Relaxed structures: Fm-3m BaO(100) on Fm-3m Mg2Ge(111)

8 cells of BaO(100) on 7 of Mg2Ge(111), with [01-1] along [1-21]; the film is strained by +0.6% and −0.4% in the plane and +0.2% along its normal. The learned potential PET-MAD placed the film on the substrate, for up to three pairs of terminations. DFT then relaxed up to 6 Å on each side of the interface, with the rest of the substrate held and the rest of the film rigid, and the same atoms of each slab alone.

The interface (56 Ba, 49 Ge, 98 Mg and 56 O atoms), relaxed in r2SCAN+rVV10:
259
Lattice="0 7.7679 0 -15.6969 -3.884 0 0 0 56" pbc="T T F"
Mg -11.213 -1.294 6.661
Mg -6.728 -1.293 6.661
Mg -13.455 2.59 6.661
Mg -8.97 2.59 6.661
Mg -4.485 2.59 6.661
Mg 0 2.59 6.661
Mg -2.243 6.474 6.661
Ge -13.456 0 7.363
Ge -8.971 0 7.363
Ge -4.486 0 7.363
Ge -0.002 0 7.363
Ge -11.214 3.884 7.363
Ge -6.729 3.884 7.363
Ge -2.244 3.884 7.363
Mg -13.454 -2.589 8.362
Mg -11.211 1.295 8.362
Mg -6.726 1.295 8.362
Mg -2.242 1.295 8.362
Mg -8.969 5.179 8.362
Mg -4.484 5.179 8.362
Mg 0.001 5.179 8.362
Mg -13.453 0 10.16
Mg -8.968 0 10.16
Mg -4.484 0 10.16
Mg 0.001 0 10.16
Mg -11.211 3.884 10.16
Mg -6.726 3.884 10.16
Mg -2.241 3.884 10.16
Ge -13.454 -2.589 11.101
Ge -11.212 1.295 11.101
Ge -6.727 1.295 11.101
Ge -2.242 1.295 11.101
Ge -8.97 5.179 11.101
Ge -4.485 5.179 11.101
Ge 0 5.179 11.101
Mg -11.212 -1.295 12.001
Mg -6.727 -1.295 12.001
Mg -13.454 2.589 12.001
Mg -8.97 2.589 12.001
Mg -4.485 2.589 12.001
Mg 0 2.589 12.001
Mg -2.242 6.473 12.001
Mg -13.454 -2.589 13.832
Mg -11.212 1.295 13.832
Mg -6.727 1.295 13.832
Mg -2.242 1.295 13.832
Mg -8.97 5.179 13.832
Mg -4.485 5.179 13.832
Mg 0 5.179 13.832
Ge -11.212 -1.295 14.747
Ge -6.727 -1.295 14.747
Ge -13.454 2.589 14.747
Ge -8.97 2.589 14.747
Ge -4.485 2.589 14.747
Ge 0 2.589 14.747
Ge -2.242 6.473 14.747
Mg -13.454 0 15.663
Mg -8.97 0 15.663
Mg -4.485 0 15.663
Mg 0 0 15.663
Mg -11.212 3.884 15.663
Mg -6.727 3.884 15.663
Mg -2.242 3.884 15.663
Mg -11.212 -1.295 17.494
Mg -6.727 -1.295 17.494
Mg -13.454 2.589 17.494
Mg -8.97 2.589 17.494
Mg -4.485 2.589 17.494
Mg 0 2.589 17.494
Mg -2.242 6.473 17.494
Ge -13.454 0 18.409
Ge -8.97 0 18.409
Ge -4.485 0 18.409
Ge 0 0 18.409
Ge -11.212 3.884 18.409
Ge -6.727 3.884 18.409
Ge -2.242 3.884 18.409
Mg -13.454 -2.589 19.325
Mg -11.212 1.295 19.325
Mg -6.727 1.295 19.325
Mg -2.242 1.295 19.325
Mg -8.97 5.179 19.325
Mg -4.485 5.179 19.325
Mg 0 5.179 19.325
Mg -13.454 0 21.156
Mg -8.97 0 21.156
Mg -4.485 0 21.156
Mg 0 0 21.156
Mg -11.212 3.884 21.156
Mg -6.727 3.884 21.156
Mg -2.242 3.884 21.156
Ge -13.454 -2.589 22.071
Ge -11.212 1.295 22.071
Ge -6.727 1.295 22.071
Ge -2.242 1.295 22.071
Ge -8.97 5.179 22.071
Ge -4.485 5.179 22.071
Ge 0 5.179 22.071
Mg -11.212 -1.295 22.986
Mg -6.727 -1.295 22.986
Mg -13.454 2.589 22.986
Mg -8.97 2.589 22.986
Mg -4.485 2.589 22.986
Mg 0 2.589 22.986
Mg -2.242 6.473 22.986
Mg -13.454 -2.589 24.817
Mg -11.212 1.295 24.817
Mg -6.727 1.295 24.817
Mg -2.242 1.295 24.817
Mg -8.97 5.179 24.817
Mg -4.485 5.179 24.817
Mg 0 5.179 24.817
Ge -11.213 -1.279 25.748
Ge -6.745 -1.299 25.749
Ge -13.437 2.585 25.749
Ge -8.969 2.604 25.748
Ge -4.482 2.587 25.708
Ge -0.003 2.588 25.708
Ge -2.243 6.473 25.716
Mg -4.529 -0.024 26.624
Mg -15.654 3.86 26.624
Mg -13.475 0.003 26.702
Mg -8.98 0.035 26.692
Mg -11.202 3.918 26.692
Mg -6.707 3.886 26.702
Mg -2.243 3.891 26.669
Mg -4.468 2.477 28.406
Mg -0.018 2.477 28.406
Mg -2.243 6.684 28.41
Mg -6.869 -1.28 28.545
Mg -11.265 -1.189 28.506
Mg -13.315 2.605 28.545
Mg -8.918 2.695 28.507
Ge -4.461 0.008 29.393
Ge -0.025 0.008 29.393
Ge -2.243 3.845 29.436
Ge -13.443 0.015 29.511
Ge -8.888 0.048 29.477
Mg -15.69 1.298 29.54
Ge -11.296 3.932 29.476
Ge -6.739 3.898 29.511
Mg -4.492 5.181 29.538
Mg -13.705 -2.525 30.499
Mg -2.243 1.297 30.51
Mg -6.478 1.358 30.498
Mg -9.55 -2.36 30.626
Mg -10.637 1.522 30.624
O -13.955 -2.474 32.505
O -6.23 1.41 32.505
O -2.244 1.372 32.516
O -9.806 -2.403 32.605
O -10.379 1.482 32.604
Ba -4.208 3.419 32.614
Ba -0.285 3.421 32.615
Ba -4.186 -0.65 32.75
Ba -12.139 -0.508 32.77
Ba -8.052 3.371 32.768
Ba -0.3 7.12 32.75
Ba -7.986 -0.561 32.852
Ba -12.197 3.326 32.853
O -14.054 1.426 33.118
O -6.129 5.308 33.118
O -2.243 5.306 33.086
Ba -2.245 1.408 35.446
Ba -14.05 -2.469 35.523
Ba -10.071 -2.463 35.501
O -12.03 -0.57 35.478
O -8.175 -0.459 35.524
O -4.226 -0.462 35.514
Ba -10.116 1.42 35.501
Ba -6.137 1.414 35.523
O -8.159 3.314 35.477
O -4.215 3.284 35.471
O -0.276 3.284 35.47
O -12.012 3.425 35.525
O -0.264 7.306 35.515
Ba -14.069 1.382 35.596
Ba -6.119 5.264 35.596
Ba -2.246 5.256 35.562
O -14.018 -2.472 38.287
O -10.094 -2.472 38.287
Ba -12.056 -0.53 38.287
Ba -8.132 -0.53 38.287
Ba -4.207 -0.53 38.287
O -14.018 1.412 38.287
O -10.094 1.412 38.287
O -6.17 1.412 38.287
O -2.245 1.412 38.287
Ba -12.056 3.354 38.287
Ba -8.132 3.354 38.287
Ba -4.207 3.354 38.287
Ba -0.283 3.354 38.287
O -6.17 5.296 38.287
O -2.245 5.296 38.287
Ba -0.283 7.238 38.287
Ba -14.018 -2.472 41.05
Ba -10.094 -2.472 41.05
O -12.056 -0.53 41.05
O -8.132 -0.53 41.05
O -4.207 -0.53 41.05
Ba -14.018 1.412 41.05
Ba -10.094 1.412 41.05
Ba -6.17 1.412 41.05
Ba -2.245 1.412 41.05
O -12.056 3.354 41.05
O -8.132 3.354 41.05
O -4.207 3.354 41.05
O -0.283 3.354 41.05
Ba -6.17 5.296 41.05
Ba -2.245 5.296 41.05
O -0.283 7.238 41.05
O -14.018 -2.472 43.813
O -10.094 -2.472 43.813
Ba -12.056 -0.53 43.813
Ba -8.132 -0.53 43.813
Ba -4.207 -0.53 43.813
O -14.018 1.412 43.813
O -10.094 1.412 43.813
O -6.17 1.412 43.813
O -2.245 1.412 43.813
Ba -12.056 3.354 43.813
Ba -8.132 3.354 43.813
Ba -4.207 3.354 43.813
Ba -0.283 3.354 43.813
O -6.17 5.296 43.813
O -2.245 5.296 43.813
Ba -0.283 7.238 43.813
Ba -14.015 -2.467 46.59
Ba -10.091 -2.467 46.59
O -12.064 -0.525 46.648
O -8.14 -0.525 46.648
O -4.216 -0.525 46.648
Ba -14.015 1.417 46.59
Ba -10.091 1.417 46.59
Ba -6.167 1.417 46.59
Ba -2.243 1.417 46.59
O -12.064 3.359 46.648
O -8.14 3.359 46.648
O -4.216 3.359 46.648
O -0.292 3.359 46.648
Ba -6.167 5.301 46.59
Ba -2.243 5.301 46.59
O -0.292 7.243 46.648
O -14.023 -2.48 49.18
O -10.099 -2.48 49.18
O -14.023 1.404 49.18
O -10.099 1.404 49.18
O -6.175 1.404 49.18
O -2.251 1.404 49.18
O -6.175 5.288 49.18
O -2.251 5.288 49.18
Ba -12.057 -0.53 49.318
Ba -8.133 -0.53 49.318
Ba -4.208 -0.53 49.318
Ba -12.057 3.354 49.318
Ba -8.133 3.354 49.318
Ba -4.208 3.354 49.318
Ba -0.284 3.353 49.318
Ba -0.284 7.237 49.318

The strained slab of Fm-3m BaO(100) alone (56 Ba and 56 O atoms), relaxed in r2SCAN+rVV10:
112
Lattice="0 7.7679 0 -15.6969 -3.884 0 0 0 30.24" pbc="T T F"
Ba -12.058 -0.493 6.861
Ba -8.133 -0.494 6.862
Ba -4.21 -0.503 6.863
Ba -12.059 3.39 6.862
Ba -8.134 3.39 6.862
Ba -4.208 3.38 6.863
Ba -0.286 3.388 6.862
Ba -0.286 7.272 6.862
O -14.019 -2.449 6.999
O -10.094 -2.45 6.998
O -14.018 1.435 6.998
O -10.096 1.435 6.998
O -6.17 1.437 6.999
O -2.247 1.439 6.999
O -6.172 5.323 6.999
O -2.244 5.321 6.999
O -12.058 -0.496 9.508
O -8.134 -0.496 9.509
O -4.21 -0.498 9.507
O -12.058 3.388 9.508
O -8.134 3.388 9.508
O -4.21 3.385 9.507
O -0.286 3.387 9.509
O -0.286 7.271 9.507
Ba -14.018 -2.44 9.588
Ba -10.095 -2.436 9.587
Ba -14.019 1.444 9.588
Ba -10.095 1.448 9.587
Ba -6.171 1.443 9.588
Ba -2.245 1.442 9.588
Ba -6.172 5.327 9.588
Ba -2.246 5.326 9.588
O -14.018 -2.441 12.363
O -10.094 -2.441 12.363
Ba -12.056 -0.499 12.363
Ba -8.132 -0.499 12.363
Ba -4.208 -0.499 12.363
O -14.018 1.443 12.363
O -10.094 1.443 12.363
O -6.17 1.443 12.363
O -2.246 1.443 12.363
Ba -12.056 3.385 12.363
Ba -8.132 3.385 12.363
Ba -4.208 3.385 12.363
Ba -0.283 3.385 12.363
O -6.17 5.327 12.363
O -2.246 5.327 12.363
Ba -0.283 7.269 12.363
Ba -14.018 -2.441 15.126
Ba -10.094 -2.441 15.126
O -12.056 -0.499 15.126
O -8.132 -0.499 15.126
O -4.208 -0.499 15.126
Ba -14.018 1.443 15.126
Ba -10.094 1.443 15.126
Ba -6.17 1.443 15.126
Ba -2.246 1.443 15.126
O -12.056 3.385 15.126
O -8.132 3.385 15.126
O -4.208 3.385 15.126
O -0.283 3.385 15.126
Ba -6.17 5.327 15.126
Ba -2.246 5.327 15.126
O -0.283 7.269 15.126
O -14.018 -2.441 17.889
O -10.094 -2.441 17.889
Ba -12.056 -0.499 17.889
Ba -8.132 -0.499 17.889
Ba -4.208 -0.499 17.889
O -14.018 1.443 17.889
O -10.094 1.443 17.889
O -6.17 1.443 17.889
O -2.246 1.443 17.889
Ba -12.056 3.385 17.889
Ba -8.132 3.385 17.889
Ba -4.208 3.385 17.889
Ba -0.283 3.385 17.889
O -6.17 5.327 17.889
O -2.246 5.327 17.889
Ba -0.283 7.269 17.889
Ba -14.015 -2.436 20.666
Ba -10.091 -2.436 20.666
O -12.064 -0.494 20.724
O -8.14 -0.494 20.724
O -4.216 -0.494 20.724
Ba -14.015 1.448 20.666
Ba -10.091 1.448 20.666
Ba -6.167 1.448 20.666
Ba -2.243 1.448 20.666
O -12.064 3.39 20.724
O -8.14 3.39 20.724
O -4.216 3.39 20.724
O -0.292 3.39 20.724
Ba -6.167 5.332 20.666
Ba -2.243 5.332 20.666
O -0.292 7.274 20.724
O -14.023 -2.449 23.257
O -10.099 -2.449 23.257
O -14.023 1.435 23.257
O -10.099 1.435 23.257
O -6.175 1.435 23.257
O -2.251 1.435 23.257
O -6.175 5.319 23.257
O -2.251 5.319 23.257
Ba -12.057 -0.5 23.394
Ba -8.133 -0.499 23.394
Ba -4.209 -0.499 23.394
Ba -12.057 3.385 23.394
Ba -8.133 3.385 23.394
Ba -4.209 3.385 23.394
Ba -0.284 3.385 23.394
Ba -0.284 7.268 23.394
